Relaxed structures: amorphous Si69La25Zr6 oxide

A learned potential made each cell by melting and quenching, and DFT then relaxed it at 0 K.

A cell of the glass, with its volume free (La10O67Si24Zr2), relaxed in r2SCAN+rVV10:
103
Lattice="11.284 0 0 0 11.284 0 0 0 11.284" pbc="T T T"
O 1.202 0.023 0.151
Si 11.03 7.487 0.241
O 8.238 4.965 0.39
O 3.689 0.468 0.47
Si 5.253 4.536 0.45
Si 2.589 10.561 0.504
Si 7.156 8.446 0.627
O 6.56 0.723 0.876
O 5.628 8.77 0.863
O 6.038 3.186 0.972
O 10.154 6.405 1.181
La 10.85 1.497 1.424
O 0.702 7.984 1.439
O 1.664 2.481 1.504
O 10.162 3.615 1.541
O 5.197 5.697 1.514
Si 9.382 5.004 1.567
O 1.977 5.1 1.565
La 4.036 7.577 1.905
O 7.961 7.996 1.974
O 2.675 9.956 2.042
La 5.074 1.107 2.444
Si 1.973 3.72 2.486
O 3.524 3.496 3.089
O 8.974 5.358 3.098
La 10.498 7.537 3.323
O 7.676 10.106 3.349
O 7.111 2.043 3.4
Si 7.408 8.513 3.469
Si 2.222 10.04 3.581
O 9.962 0.841 3.67
O 5.892 8.034 3.723
O 1.026 3.799 3.795
O 1.173 11.257 3.779
O 3.478 6.902 4.042
O 1.522 8.658 4.06
O 5.504 4.849 4.337
O 3.657 10.087 4.299
Zr 7.89 0.518 4.361
Si 4.187 3.987 4.525
La 7.691 4.062 4.55
O 8.401 7.845 4.568
Si 10.995 11.247 4.587
O 5.804 0.117 4.666
O 0.868 6.334 4.73
O 10.413 9.765 4.685
Si 2.154 7.333 4.799
O 4.532 2.548 5.261
Si 4.731 10.516 5.484
O 3.158 4.72 5.551
Zr 1.182 4.483 5.706
La 5.332 6.967 5.737
O 8.365 2.18 5.823
O 11.251 0.675 6.033
O 2.089 2.306 6.139
O 3.77 0.249 6.332
O 2.647 7.579 6.337
Si 3.635 1.838 6.421
O 5.294 9.31 6.372
O 8.156 11.048 6.39
O 6.985 5.163 6.558
La 9.376 8.787 6.685
O 11.251 3.266 6.891
Si 0.698 1.784 6.968
O 9.523 6.068 7.01
O 0.209 8.266 7.002
Si 8.134 1.232 7.109
O 1.154 5.752 7.433
Si 7.989 6.02 7.484
Si 1.426 7.384 7.475
O 7.285 7.504 7.482
O 6.681 1.559 7.738
O 4.107 2.228 7.937
O 9.241 1.43 8.28
O 1.192 1.308 8.384
Si 5.356 1.373 8.638
La 6.23 9.254 8.824
O 8.827 9.642 8.837
O 1.999 7.926 8.864
O 5.008 11.137 8.885
La 10.791 4.814 8.997
O 8.194 5.444 9.06
O 4.588 7.806 9.259
Si 9.436 1.588 9.879
Si 3.163 7.916 9.947
O 5.522 2.14 10.046
O 1.526 4.3 10.214
O 0.02 6.637 10.205
La 2.288 1.957 10.288
O 10.683 2.505 10.267
O 5.992 5.027 10.364
Si 9.202 9.869 10.371
O 8.082 2.223 10.547
Si 7.445 5.705 10.485
O 9.682 0.143 10.639
O 7.366 7.304 10.733
O 2.973 9.205 10.941
O 2.943 6.608 10.969
O 10.176 8.827 11.097
Si 6.629 2.008 11.236
O 7.772 9.75 11.155
O 3.753 4.058 11.27
Si 2.444 5.079 11.262

A cell of the glass, with its volume free (La10O67Si24Zr2), relaxed in r2SCAN+rVV10:
103
Lattice="11.3411 0 0 0 11.3411 0 0 0 11.3411" pbc="T T T"
Si 3.259 4.507 0.117
O 2.368 5.891 0.186
Si 9.676 6.461 0.244
O 4.768 4.819 0.531
Si 3.002 7.372 0.455
Si 0.365 8.679 0.624
Si 7.271 8.194 0.679
O 10.964 7.237 0.847
O 2.551 3.536 1.167
O 6.426 6.976 1.326
O 0.802 1.703 1.375
Si 8.016 2.427 1.418
O 9.217 5.421 1.423
O 6.821 3.547 1.542
O 7.774 0.843 1.652
O 3.95 9.915 1.665
O 8.194 9.01 1.763
O 3.425 7.419 2.018
O 0.586 9.443 1.975
Si 1.351 3.049 2.092
O 0.174 4.16 2.227
Zr 5.856 5.197 2.232
O 9.191 2.999 2.471
Si 9.945 4.454 2.483
Si 3.859 8.827 2.834
Si 8.85 9.352 3.167
O 4.345 4.29 3.274
O 9.808 10.607 3.302
O 5.355 8.451 3.482
O 1.982 2.797 3.556
O 9.729 7.988 3.555
O 9.911 5.23 3.929
O 6.892 5.548 3.922
O 2.915 9.143 4.099
Si 3.494 3.252 4.161
La 0.598 9.399 4.258
O 7.65 9.623 4.278
O 4.25 1.851 4.436
O 5.257 10.853 4.427
Si 6.054 9.459 4.518
O 6.908 1.565 4.602
Si 9.849 6.737 4.571
La 8.948 0.761 4.967
Si 5.49 1.021 5.028
O 11.245 6.987 5.336
Si 7.259 5.832 5.425
O 8.562 6.853 5.549
O 3.003 3.839 5.561
O 10.212 10.315 5.923
O 1.355 10.935 6.022
O 5.837 9.03 6.08
La 0.664 3.358 6.179
O 7.93 4.606 6.227
O 6.053 6.468 6.321
O 5.332 0.704 6.644
O 1.76 8.22 6.573
O 10.871 1.332 6.821
Si 0.805 6.962 6.782
La 3.348 9.879 6.775
O 8.347 2.144 6.874
O 1.491 5.484 6.873
Si 11.296 11.086 6.85
O 5.816 3.365 7.192
Si 7.404 3.398 7.207
Si 6.16 7.885 7.212
La 3.866 4.499 7.565
O 10.639 4.08 7.86
O 2.003 2.684 8.013
O 11.099 6.998 8.016
O 7.513 7.953 7.999
O 4.802 7.985 8.12
Si 5.539 0.724 8.28
La 8.924 6.196 8.315
O 11.16 10.509 8.375
O 2.576 11.331 8.424
O 7.852 3.944 8.718
O 4.368 1.822 8.829
O 5.147 10.588 8.76
Si 2.729 1.518 8.877
O 2.951 6.389 8.859
O 6.884 1.255 9.025
La 9.606 2.266 8.982
O 5.471 5.692 9.238
Si 4.403 6.898 9.311
La 0.877 5.113 9.356
O 8.956 11.016 9.843
Si 10.506 10.596 9.851
O 3.273 3.92 9.983
La 6.006 3.329 10.247
O 10.078 5.625 10.286
O 2.313 1.393 10.5
O 0.206 3.076 10.471
O 11.179 0.56 10.558
O 10.851 9.32 10.746
O 4.233 7.714 10.75
La 4.003 10.543 10.876
Zr 7.312 0.121 11.089
Si 0.81 1.726 11.078
O 8.247 2.381 11.124
O 8.428 7.405 11.105
O 5.522 0.896 11.231
O 1.867 8.426 11.31
O 6.589 9.48 11.258

A cell of the glass, with its volume free (La8O64Si24Zr2), relaxed in r2SCAN+rVV10:
98
Lattice="11.2699 0 0 0 11.2699 0 0 0 11.2699" pbc="T T T"
O 5.322 5.178 0.136
O 9.536 6.468 0.089
O 5.772 2.599 0.227
O 3.954 9.519 0.358
Si 2.447 2.043 0.509
Si 10.776 1.834 0.619
O 3.055 3.521 0.569
O 7.819 4.272 0.646
La 5.662 0.304 0.706
Si 6.228 4.002 0.869
O 0.519 6.166 1.228
O 10.155 3.158 1.328
Si 10.215 6.451 1.561
O 11.059 0.708 1.763
Si 3.254 9.458 1.765
O 1.845 10.287 1.753
La 3.704 5.414 1.861
O 2.261 1.574 2.095
O 9.776 7.929 2.104
O 2.783 7.991 2.329
Si 1.246 0.364 2.413
O 5.769 4.263 2.407
O 6.802 0.345 2.586
O 9.686 5.348 2.63
Si 9.732 3.716 2.821
O 4.268 10.05 2.943
O 8.413 3.147 3.527
Si 10.1 8.551 3.558
O 0.418 8.259 3.71
O 10.013 10.182 3.655
Si 1.975 7.97 3.778
O 10.964 3.348 3.857
O 1.083 0.108 3.998
O 2.197 6.415 4.117
O 4.739 5.929 4.32
La 7.594 0.823 4.451
La 6.74 4.645 4.539
Si 3.951 10.164 4.558
O 9.155 7.91 4.69
O 2.717 9.083 4.729
Si 10.985 10.931 4.739
O 3.794 0.486 4.825
O 5.566 2.605 4.862
O 10.264 1.076 5.108
Si 3.354 5.8 5.097
O 2.859 4.268 5.205
Si 10.877 2.61 5.292
O 8.019 10.118 5.608
Si 4.57 1.676 5.689
O 5.042 9.706 5.719
O 1.027 2.599 6.019
Si 8.287 8.585 5.981
O 0.043 9.959 5.979
O 0.511 7.205 6.307
O 9.854 3.264 6.352
O 7.052 7.658 6.393
Si 2.331 3.429 6.493
O 3.303 6.557 6.508
O 5.656 0.798 6.583
O 3.44 2.273 6.666
O 7.303 4.742 6.761
Si 11.098 8.577 6.824
Si 5.282 10.613 7.135
O 9.497 8.465 7.183
La 5.034 7.737 7.594
O 7.976 2.114 7.686
Si 9.524 2.642 7.818
O 2.154 4.419 7.774
Zr 1.644 6.583 7.927
O 6.569 10.07 8.006
O 4.017 10.272 8.039
O 10.405 1.295 8.165
Si 7.058 5.216 8.245
O 0.561 8.647 8.275
O 5.239 2.695 8.422
O 5.553 5.741 8.521
Si 6.738 2.363 8.742
O 2.974 7.674 8.815
O 9.863 3.675 8.998
O 8.183 6.124 9.042
O 8.912 10.614 9.162
O 7.226 3.872 9.332
Si 7.278 10.667 9.373
Si 10.17 0.381 9.484
O 6.836 0.964 9.612
La 4.075 4.155 9.734
O 0.5 6.178 9.672
La 2.386 9.922 9.807
La 10.123 8.41 9.869
O 0.066 10.664 9.917
Zr 8.918 4.776 10.365
O 6.879 9.901 10.688
O 9.723 1.318 10.764
O 3.243 0.934 10.937
O 0.939 8.286 11.023
O 2.749 6.132 11.135
Si 1.256 6.684 11.068
O 0.907 2.183 11.172
